Relaxed structures: amorphous Hf0.5Sn0.5O1.22N0.52 on GaN

The learned potential PET-MAD made the insulator by melting and quenching. DFT then relaxed each cell, the stacks only partly.

A periodic stack with two interfaces, and hydrogen caps where the channel is cut (Ga120H18Hf21N144O57Sn21), relaxed in r2SCAN:
381
Lattice="9.5674 5.5237 0 -9.5674 5.5237 0 0 0 47.0113" pbc="T T T"
Ga -1.615 2.795 0.008
Ga 1.576 8.333 0.005
Ga -0.012 0.012 0.072
Ga 1.528 2.75 0.069
Ga 6.38 5.533 0.128
Ga -4.797 8.271 0.099
Ga -1.616 8.271 0.053
N -4.808 4.568 0.527
N -3.2 1.865 0.645
N -1.62 4.634 0.627
N 1.549 4.594 0.631
N 4.741 4.61 0.625
N 3.167 7.318 0.588
N -0.012 7.38 0.648
N -0.056 1.84 0.681
N 3.154 1.84 0.66
N -7.984 4.64 0.672
N -3.207 7.358 0.687
N -1.593 10.117 0.68
Ga -4.787 4.594 2.547
Ga -0.01 1.842 2.619
Ga 3.181 1.836 2.606
Ga -3.191 1.856 2.595
Ga -7.972 4.607 2.609
Ga -1.593 4.612 2.581
Ga 1.589 4.609 2.587
Ga 4.768 4.607 2.599
Ga -3.188 7.361 2.622
Ga 0.001 7.364 2.589
Ga 3.19 7.356 2.559
Ga -1.589 10.123 2.623
N 0 0 3.237
N -4.784 2.762 3.237
N -1.595 2.762 3.237
N 1.595 2.762 3.237
N 4.784 2.762 3.237
N -6.378 5.524 3.237
N -3.189 5.524 3.237
N 0 5.524 3.237
N 3.189 5.524 3.237
N 6.378 5.524 3.237
N -1.595 8.286 3.237
N 1.595 8.286 3.237
Ga 0 0 5.194
Ga -4.784 2.762 5.194
Ga -1.595 2.762 5.194
Ga 1.595 2.762 5.194
Ga 4.784 2.762 5.194
Ga -6.378 5.524 5.194
Ga -3.189 5.524 5.194
Ga 0 5.524 5.194
Ga 3.189 5.524 5.194
Ga 6.378 5.524 5.194
Ga -1.595 8.286 5.194
Ga 1.595 8.286 5.194
N -3.189 1.841 5.835
N 0 1.841 5.835
N 3.189 1.841 5.835
N -7.973 4.603 5.835
N -4.784 4.603 5.835
N -1.595 4.603 5.835
N 1.595 4.603 5.835
N 4.784 4.603 5.835
N 7.973 4.603 5.835
N -3.189 7.365 5.835
N 0 7.365 5.835
N 3.189 7.365 5.835
Ga -3.189 1.841 7.792
Ga 0 1.841 7.792
Ga 3.189 1.841 7.792
Ga -7.973 4.603 7.792
Ga -4.784 4.603 7.792
Ga -1.595 4.603 7.792
Ga 1.595 4.603 7.792
Ga 4.784 4.603 7.792
Ga 7.973 4.603 7.792
Ga -3.189 7.365 7.792
Ga 0 7.365 7.792
Ga 3.189 7.365 7.792
N 0 0 8.432
N -4.784 2.762 8.432
N -1.595 2.762 8.432
N 1.595 2.762 8.432
N 4.784 2.762 8.432
N -6.378 5.524 8.432
N -3.189 5.524 8.432
N 0 5.524 8.432
N 3.189 5.524 8.432
N 6.378 5.524 8.432
N -1.595 8.286 8.432
N 1.595 8.286 8.432
Ga 0 0 10.389
Ga -4.784 2.762 10.389
Ga -1.595 2.762 10.389
Ga 1.595 2.762 10.389
Ga 4.784 2.762 10.389
Ga -6.378 5.524 10.389
Ga -3.189 5.524 10.389
Ga 0 5.524 10.389
Ga 3.189 5.524 10.389
Ga 6.378 5.524 10.389
Ga -1.595 8.286 10.389
Ga 1.595 8.286 10.389
N -3.189 1.841 11.029
N 0 1.841 11.029
N 3.189 1.841 11.029
N -7.973 4.603 11.029
N -4.784 4.603 11.029
N -1.595 4.603 11.029
N 1.595 4.603 11.029
N 4.784 4.603 11.029
N 7.973 4.603 11.029
N -3.189 7.365 11.029
N 0 7.365 11.029
N 3.189 7.365 11.029
H -3.189 1.841 12.049
H 0 1.841 12.049
H 3.189 1.841 12.049
H -7.973 4.603 12.049
H -1.595 4.603 12.049
H 4.784 4.603 12.049
H -3.189 7.365 12.049
H 0 7.365 12.049
H 3.189 7.365 12.049
H -3.189 1.841 16.009
H 0 1.841 16.009
H 3.189 1.841 16.009
H -7.973 4.603 16.009
H -1.595 4.603 16.009
H 4.784 4.603 16.009
H -3.189 7.365 16.009
H 0 7.365 16.009
H 3.189 7.365 16.009
N -3.189 1.841 17.029
N 0 1.841 17.029
N 3.189 1.841 17.029
N -7.973 4.603 17.029
N -4.784 4.603 17.029
N -1.595 4.603 17.029
N 1.595 4.603 17.029
N 4.784 4.603 17.029
N 7.973 4.603 17.029
N -3.189 7.365 17.029
N 0 7.365 17.029
N 3.189 7.365 17.029
Ga 0 0 17.669
Ga -4.784 2.762 17.669
Ga -1.595 2.762 17.669
Ga 1.595 2.762 17.669
Ga 4.784 2.762 17.669
Ga -6.378 5.524 17.669
Ga -3.189 5.524 17.669
Ga 0 5.524 17.669
Ga 3.189 5.524 17.669
Ga 6.378 5.524 17.669
Ga -1.595 8.286 17.669
Ga 1.595 8.286 17.669
N 0 0 19.626
N -4.784 2.762 19.626
N -1.595 2.762 19.626
N 1.595 2.762 19.626
N 4.784 2.762 19.626
N -6.378 5.524 19.626
N -3.189 5.524 19.626
N 0 5.524 19.626
N 3.189 5.524 19.626
N 6.378 5.524 19.626
N -1.595 8.286 19.626
N 1.595 8.286 19.626
Ga -3.189 1.841 20.266
Ga 0 1.841 20.266
Ga 3.189 1.841 20.266
Ga -7.973 4.603 20.266
Ga -4.784 4.603 20.266
Ga -1.595 4.603 20.266
Ga 1.595 4.603 20.266
Ga 4.784 4.603 20.266
Ga 7.973 4.603 20.266
Ga -3.189 7.365 20.266
Ga 0 7.365 20.266
Ga 3.189 7.365 20.266
N -3.189 1.841 22.223
N 0 1.841 22.223
N 3.189 1.841 22.223
N -7.973 4.603 22.223
N -4.784 4.603 22.223
N -1.595 4.603 22.223
N 1.595 4.603 22.223
N 4.784 4.603 22.223
N 7.973 4.603 22.223
N -3.189 7.365 22.223
N 0 7.365 22.223
N 3.189 7.365 22.223
Ga 0 0 22.863
Ga -4.784 2.762 22.863
Ga -1.595 2.762 22.863
Ga 1.595 2.762 22.863
Ga 4.784 2.762 22.863
Ga -6.378 5.524 22.863
Ga -3.189 5.524 22.863
Ga 0 5.524 22.863
Ga 3.189 5.524 22.863
Ga 6.378 5.524 22.863
Ga -1.595 8.286 22.863
Ga 1.595 8.286 22.863
N 0 0 24.82
N -4.784 2.762 24.82
N -1.595 2.762 24.82
N 1.595 2.762 24.82
N 4.784 2.762 24.82
N -6.378 5.524 24.82
N -3.189 5.524 24.82
N 0 5.524 24.82
N 3.189 5.524 24.82
N 6.378 5.524 24.82
N -1.595 8.286 24.82
N 1.595 8.286 24.82
Ga 4.79 4.605 25.439
Ga 0.004 1.834 25.472
Ga 3.192 1.843 25.461
Ga -7.974 4.604 25.504
Ga -4.788 4.603 25.465
Ga -1.587 4.6 25.468
Ga 1.589 4.602 25.458
Ga 7.98 4.61 25.517
Ga -3.177 7.373 25.457
Ga 0.007 7.366 25.484
Ga 3.185 7.372 25.468
Ga 6.378 7.358 25.479
N 0.034 1.83 27.403
N -4.782 4.613 27.416
N -1.58 4.591 27.416
N 1.605 4.6 27.386
N 4.807 4.594 27.366
N 6.386 7.328 27.422
N -6.341 7.379 27.403
N -3.134 7.389 27.395
N 0.035 7.368 27.415
N 3.199 7.37 27.408
N -7.952 4.617 27.477
N 8.007 4.63 27.517
Ga -1.558 2.743 28.039
Ga 1.611 2.778 28.041
Ga -3.171 5.529 27.974
Ga 3.214 5.509 27.962
Ga -4.739 8.297 27.989
Ga -4.765 2.752 28.057
Ga 0.023 5.507 28.093
Ga 6.353 5.478 28.108
Ga -6.356 5.567 28.06
Ga -1.538 8.289 28.102
Ga 1.619 8.276 28.121
Ga 0.044 0.051 28.18
O -1.535 2.452 29.831
O 1.627 2.573 29.829
O 4.953 2.884 29.839
O 3.213 5.39 29.796
O -3.166 5.769 29.815
N -4.725 2.78 29.954
N 0.062 5.45 29.967
O 6.037 5.435 30.003
O -6.224 5.676 29.983
O -1.325 8.256 29.955
O -9.253 5.53 30.079
N 1.747 8.295 30.066
Sn 6.415 7.294 30.624
Sn -1.488 6.239 30.946
Sn 1.655 6.303 30.911
Hf -6.103 3.777 30.999
Sn -4.54 6.736 31.022
Sn 0.12 9.274 31.058
Hf 4.265 4.342 31.241
Hf 1.7 1.379 31.284
O 3.533 2.299 31.892
O -4.783 4.977 32.111
O 0.016 7.343 32.136
O -7.79 4.726 32.293
N 2.59 5.189 32.282
N -2.854 6.993 32.318
O -2.425 1.651 32.467
O -1.752 4.469 32.464
O 0.591 2.269 32.644
O 3.238 8.07 32.566
O -1.2 9.72 32.59
N 5.292 5.116 32.972
Hf -1.107 2.752 33.435
Hf -3.317 5.265 33.525
Sn 7.164 5.414 33.742
Hf -1.224 7.946 33.728
Sn 3.606 5.957 33.83
Hf 2.587 9.157 34.063
O -5.297 4.954 34.691
O -2.436 3.748 34.831
N 0.675 8.329 34.754
N -1.088 1.029 34.878
N -2.299 6.577 34.962
N 3.662 7.615 35.004
O -2.354 9.247 34.955
O 2.847 4.854 35.367
O -4.988 7.866 35.923
Sn 2.746 3.091 36.131
N -7.438 6.642 36.242
Sn -2.053 5.01 36.314
Sn 0.601 7.171 36.431
Hf -3.057 8.065 36.444
Hf 0.091 0.616 36.541
Sn -5.448 5.829 36.484
N -0.047 5.2 36.659
Sn 3.807 7.548 36.982
O -1.155 7.934 37.329
O -6.047 4.104 37.359
N -3.52 6.1 37.469
O 5.468 6.763 37.561
O -0.262 2.3 37.673
O 7.974 5.578 37.825
O 0.592 10.035 37.755
N 1.997 7.326 37.901
O -2.488 3.802 37.995
N 2.639 3.691 38.137
Sn -2.351 1.856 38.206
Sn 0.642 4.11 38.247
O 6.071 3.569 38.268
Hf -1.244 9.333 38.775
Hf 2.134 9.257 38.882
Hf -2.407 5.491 39.321
Hf 4.311 3.644 39.393
O -0.499 4.743 39.728
O 3.744 8.348 39.753
O -1.701 7.277 39.967
O 0.489 8.745 40.019
O -7.012 5.46 40.147
O -4.94 7.409 40.134
O -2.474 1.636 40.156
Sn 1.062 1.332 40.727
N 4.529 5.292 40.744
O -1.858 9.762 40.722
O -3.535 4.917 40.777
O 2.248 3.183 40.862
Sn -5.286 5.75 41.166
Sn 3.462 7.06 41.167
Hf 6.596 5.739 41.304
Hf -0.495 7.789 41.443
N 1.31 6.466 42.099
Sn 1.62 4.438 42.191
N 2.858 8.681 42.414
O 5.27 7.04 42.61
N -5.769 4.207 42.665
O -1.787 6.698 42.841
N 1.55 1.066 42.913
O -0.144 3.641 42.853
O -4.96 6.927 42.89
O 7.955 6.28 42.96
O -0.076 9.213 42.954
O 6.223 4.062 43.179
Sn -3.985 3.413 43.495
Hf -7.686 4.465 43.703
N 3.109 4.349 43.818
Hf -0.148 1.863 43.946
Hf -3.333 7.51 43.947
Sn -1.495 4.86 44.001
Hf 3.03 1.994 44.138
Hf 4.914 5.641 44.053
Hf -1.526 10.072 44.098
Sn 1.438 6.832 44.222
N 3.003 5.47 44.864
O -6.593 5.707 45.13
N -0.014 5.694 45.066
O -3.098 5.774 45.123
O 4.865 7.779 45.065
O -0.147 0.089 45.181
O 1.389 2.532 45.244
O -1.449 2.963 45.169
O -1.9 8.42 45.222
N 1.646 8.574 45.176
O 6.443 5.46 45.304
O -4.836 8.077 45.27
Ga -0.03 5.548 46.938
Ga 3.115 5.468 46.928
Ga 4.757 8.21 46.893
Ga -6.415 5.531 46.978
Ga -3.208 5.548 46.994

A periodic stack with two interfaces, and hydrogen caps where the channel is cut (Ga120H18Hf21N144O57Sn21), relaxed in r2SCAN:
381
Lattice="9.5674 5.5237 0 -9.5674 5.5237 0 0 0 46.5779" pbc="T T T"
Ga -3.121 5.489 -0.003
Ga 6.428 5.507 0.04
Ga -9.483 5.482 0.061
Ga 3.256 5.543 0.105
Ga -4.723 8.239 0.057
Ga 1.662 8.273 0.138
N -3.125 1.84 0.618
N 0.095 1.832 0.62
N -4.718 4.57 0.64
N -1.491 4.564 0.598
N 1.65 4.597 0.63
N 4.837 4.57 0.648
N -6.333 7.334 0.637
N 0.037 7.35 0.63
N -7.906 4.583 0.701
N -3.121 7.341 0.659
N 3.28 7.379 0.681
N -1.553 10.126 0.68
Ga 0.007 1.846 2.577
Ga -3.184 1.85 2.568
Ga -7.963 4.608 2.62
Ga -4.777 4.595 2.574
Ga -1.58 4.594 2.56
Ga 1.593 4.601 2.592
Ga 4.796 4.597 2.605
Ga -6.377 7.357 2.588
Ga -3.178 7.358 2.596
Ga -0.003 7.36 2.59
Ga 3.211 7.375 2.615
Ga -1.592 10.125 2.606
N 0 0 3.237
N -4.784 2.762 3.237
N -1.595 2.762 3.237
N 1.595 2.762 3.237
N 4.784 2.762 3.237
N -6.378 5.524 3.237
N -3.189 5.524 3.237
N 0 5.524 3.237
N 3.189 5.524 3.237
N 6.378 5.524 3.237
N -1.595 8.286 3.237
N 1.595 8.286 3.237
Ga 0 0 5.194
Ga -4.784 2.762 5.194
Ga -1.595 2.762 5.194
Ga 1.595 2.762 5.194
Ga 4.784 2.762 5.194
Ga -6.378 5.524 5.194
Ga -3.189 5.524 5.194
Ga 0 5.524 5.194
Ga 3.189 5.524 5.194
Ga 6.378 5.524 5.194
Ga -1.595 8.286 5.194
Ga 1.595 8.286 5.194
N -3.189 1.841 5.835
N 0 1.841 5.835
N 3.189 1.841 5.835
N -7.973 4.603 5.835
N -4.784 4.603 5.835
N -1.595 4.603 5.835
N 1.595 4.603 5.835
N 4.784 4.603 5.835
N 7.973 4.603 5.835
N -3.189 7.365 5.835
N 0 7.365 5.835
N 3.189 7.365 5.835
Ga -3.189 1.841 7.791
Ga 0 1.841 7.791
Ga 3.189 1.841 7.791
Ga -7.973 4.603 7.791
Ga -4.784 4.603 7.791
Ga -1.595 4.603 7.791
Ga 1.595 4.603 7.791
Ga 4.784 4.603 7.791
Ga 7.973 4.603 7.791
Ga -3.189 7.365 7.791
Ga 0 7.365 7.791
Ga 3.189 7.365 7.791
N 0 0 8.432
N -4.784 2.762 8.432
N -1.595 2.762 8.432
N 1.595 2.762 8.432
N 4.784 2.762 8.432
N -6.378 5.524 8.432
N -3.189 5.524 8.432
N 0 5.524 8.432
N 3.189 5.524 8.432
N 6.378 5.524 8.432
N -1.595 8.286 8.432
N 1.595 8.286 8.432
Ga 0 0 10.389
Ga -4.784 2.762 10.389
Ga -1.595 2.762 10.389
Ga 1.595 2.762 10.389
Ga 4.784 2.762 10.389
Ga -6.378 5.524 10.389
Ga -3.189 5.524 10.389
Ga 0 5.524 10.389
Ga 3.189 5.524 10.389
Ga 6.378 5.524 10.389
Ga -1.595 8.286 10.389
Ga 1.595 8.286 10.389
N -3.189 1.841 11.029
N 0 1.841 11.029
N 3.189 1.841 11.029
N -7.973 4.603 11.029
N -4.784 4.603 11.029
N -1.595 4.603 11.029
N 1.595 4.603 11.029
N 4.784 4.603 11.029
N 7.973 4.603 11.029
N -3.189 7.365 11.029
N 0 7.365 11.029
N 3.189 7.365 11.029
H -3.189 1.841 12.049
H 0 1.841 12.049
H 3.189 1.841 12.049
H -7.973 4.603 12.049
H -1.595 4.603 12.049
H 4.784 4.603 12.049
H -3.189 7.365 12.049
H 0 7.365 12.049
H 3.189 7.365 12.049
H -3.189 1.841 16.009
H 0 1.841 16.009
H 3.189 1.841 16.009
H -7.973 4.603 16.009
H -1.595 4.603 16.009
H 4.784 4.603 16.009
H -3.189 7.365 16.009
H 0 7.365 16.009
H 3.189 7.365 16.009
N -3.189 1.841 17.029
N 0 1.841 17.029
N 3.189 1.841 17.029
N -7.973 4.603 17.029
N -4.784 4.603 17.029
N -1.595 4.603 17.029
N 1.595 4.603 17.029
N 4.784 4.603 17.029
N 7.973 4.603 17.029
N -3.189 7.365 17.029
N 0 7.365 17.029
N 3.189 7.365 17.029
Ga 0 0 17.669
Ga -4.784 2.762 17.669
Ga -1.595 2.762 17.669
Ga 1.595 2.762 17.669
Ga 4.784 2.762 17.669
Ga -6.378 5.524 17.669
Ga -3.189 5.524 17.669
Ga 0 5.524 17.669
Ga 3.189 5.524 17.669
Ga 6.378 5.524 17.669
Ga -1.595 8.286 17.669
Ga 1.595 8.286 17.669
N 0 0 19.626
N -4.784 2.762 19.626
N -1.595 2.762 19.626
N 1.595 2.762 19.626
N 4.784 2.762 19.626
N -6.378 5.524 19.626
N -3.189 5.524 19.626
N 0 5.524 19.626
N 3.189 5.524 19.626
N 6.378 5.524 19.626
N -1.595 8.286 19.626
N 1.595 8.286 19.626
Ga -3.189 1.841 20.266
Ga 0 1.841 20.266
Ga 3.189 1.841 20.266
Ga -7.973 4.603 20.266
Ga -4.784 4.603 20.266
Ga -1.595 4.603 20.266
Ga 1.595 4.603 20.266
Ga 4.784 4.603 20.266
Ga 7.973 4.603 20.266
Ga -3.189 7.365 20.266
Ga 0 7.365 20.266
Ga 3.189 7.365 20.266
N -3.189 1.841 22.223
N 0 1.841 22.223
N 3.189 1.841 22.223
N -7.973 4.603 22.223
N -4.784 4.603 22.223
N -1.595 4.603 22.223
N 1.595 4.603 22.223
N 4.784 4.603 22.223
N 7.973 4.603 22.223
N -3.189 7.365 22.223
N 0 7.365 22.223
N 3.189 7.365 22.223
Ga 0 0 22.863
Ga -4.784 2.762 22.863
Ga -1.595 2.762 22.863
Ga 1.595 2.762 22.863
Ga 4.784 2.762 22.863
Ga -6.378 5.524 22.863
Ga -3.189 5.524 22.863
Ga 0 5.524 22.863
Ga 3.189 5.524 22.863
Ga 6.378 5.524 22.863
Ga -1.595 8.286 22.863
Ga 1.595 8.286 22.863
N 0 0 24.82
N -4.784 2.762 24.82
N -1.595 2.762 24.82
N 1.595 2.762 24.82
N 4.784 2.762 24.82
N -6.378 5.524 24.82
N -3.189 5.524 24.82
N 0 5.524 24.82
N 3.189 5.524 24.82
N 6.378 5.524 24.82
N -1.595 8.286 24.82
N 1.595 8.286 24.82
Ga -3.202 1.848 25.436
Ga -1.595 4.603 25.437
Ga -0.002 1.839 25.474
Ga 3.186 1.84 25.493
Ga -7.972 4.607 25.484
Ga -4.808 4.598 25.454
Ga 1.589 4.595 25.458
Ga 4.769 4.602 25.471
Ga -3.196 7.383 25.456
Ga -0.012 7.378 25.475
Ga 3.181 7.367 25.477
Ga -1.592 10.126 25.451
N -0.069 1.837 27.432
N 3.147 1.855 27.439
N -4.873 4.588 27.398
N -1.644 4.616 27.383
N 1.528 4.595 27.39
N 4.713 4.639 27.438
N 7.928 4.621 27.377
N -3.258 7.399 27.396
N -0.079 7.406 27.436
N 6.294 7.395 27.375
N 1.554 10.137 27.436
N 3.125 7.383 27.451
Ga -3.275 5.538 27.885
Ga 6.344 5.554 27.94
Ga -1.671 2.762 27.994
Ga -0.046 5.548 27.978
Ga 1.52 2.76 28.114
Ga 4.731 2.794 28.098
Ga 3.086 5.543 28.064
Ga 9.505 5.515 28.055
Ga -1.702 8.324 28.137
Ga 1.519 8.299 28.063
Ga 4.724 8.298 28.068
Ga -6.429 5.545 28.152
O -3.406 5.502 29.722
O -2.046 2.902 29.808
O -0.197 5.584 29.834
O 6.427 5.733 29.792
O 2.724 5.483 29.892
O 0.044 10.924 29.919
N 1.434 2.728 29.998
N 4.768 2.894 30.049
O 1.473 8.233 29.974
O 4.603 8.219 30.014
N -1.867 8.539 29.998
N -6.381 5.497 30.068
Sn 3.015 3.644 30.841
Hf -1.773 4.721 30.812
Sn 1.454 0.944 31.011
Sn 6.146 7.302 31.033
Sn -0.226 9.102 31.019
Sn 6.263 4.068 31.05
Hf -4.575 6.413 31.114
Hf 3.076 9.137 31.15
Hf 1.192 6.065 31.372
O -2.704 6.058 32.002
O -0.154 7.349 32.077
O -6.303 7.359 32.145
O 1.327 10.038 32.1
O -2.579 3.225 32.188
O -0.237 4.609 32.211
O 2.704 7.429 32.245
O -5.151 4.663 32.266
N 5.441 5.76 32.304
O 2.486 4.789 32.405
N 0.256 1.46 32.631
O -3.912 8.298 32.65
N -1.571 9.596 32.734
Sn -0.861 2.98 33.27
Hf -1.924 7.388 33.404
Sn 3.683 6.265 33.599
Sn -0.24 10.885 33.705
Hf -5.494 7.673 33.975
Hf 6.271 4.781 34.23
O 7.532 6.478 34.248
Sn -4.704 4.493 34.251
N -3.747 6.322 34.479
O -6.326 5.716 34.624
O -0.568 6.824 34.639
N 4.932 7.991 34.565
N 4.249 4.302 34.653
O 2.265 2.433 34.913
O 2.114 6.008 34.925
O -1.634 3.498 34.963
O -2.56 8.656 35.097
N 0.227 10.738 35.681
Hf -2.921 2.139 35.779
Hf 2.431 4.212 35.8
Sn -7.591 6.175 36.175
Hf 0.449 6.914 36.281
N 6.392 5.587 36.362
Sn -3.55 7.292 36.453
O 1.992 8.041 36.865
Sn -1.373 10.222 36.987
O 0.95 5.129 37.096
O 1.322 2.269 37.262
N -1.583 7.058 37.342
O -6.483 5.094 37.414
N -0.742 8.288 37.437
O 3.451 4.325 37.545
O 5.063 7.845 37.502
O -1.804 2.683 37.554
Hf 5.108 5.456 38.031
Hf 3.181 8.796 38.139
N 6.374 3.9 38.729
O 8.625 5.726 38.689
Hf 0.053 2.082 38.791
Sn 1.949 4.966 38.841
Sn -3.138 2.776 39.026
N 3.088 6.527 39.315
Hf -1.706 7.832 39.285
O -4.5 4.11 39.55
O 5.858 6.458 39.607
O 0.411 4.025 39.709
O 1.312 0.966 39.769
O 2.096 9.135 39.882
O -2.472 6.077 40
O 0.028 6.952 40.069
O -1.557 2.314 40.241
N 6.641 3.858 40.218
Sn 7.514 5.777 40.594
Hf 2.039 7.368 40.917
Sn 4.45 3.334 40.96
Sn -4.207 5.375 41.085
Hf -0.79 5.365 41.087
Hf -8.033 5.324 41.282
O -2.608 4.347 41.89
O -5.978 4.665 41.917
O 9.084 5.524 41.891
O 1.131 5.608 42
N -4.441 7.105 42.219
O 2.07 1.419 42.262
O 6.558 6.398 42.331
O 3.51 7.322 42.324
O 1.21 8.744 42.399
O -1.257 6.743 42.484
N 3.916 4.39 42.66
Hf 4.84 6.148 43.424
Sn 2.088 4.707 43.625
Sn -6.181 7.099 43.712
Hf 3.165 9.091 43.652
Hf -2.918 3.623 43.778
Hf 8.169 6.122 43.791
Sn -2.975 7.17 43.777
Sn 0.113 7.623 43.782
N 4.897 8.215 44.488
N -1.467 2.497 44.56
O 0.502 5.69 44.634
O 2.035 2.95 44.672
N -6.369 5.342 44.668
N -2.957 5.362 44.7
O 6.431 5.546 44.746
N -1.558 8.35 44.651
O -4.639 7.966 44.788
O 0.003 10.89 44.834
O 3.355 5.713 44.851
O 1.737 8.23 44.854
Ga -1.488 2.712 46.483
Ga -4.706 2.75 46.478
Ga -6.321 5.474 46.541
Ga 0.079 5.521 46.525
Ga 1.68 2.759 46.565
Ga -1.559 8.31 46.559
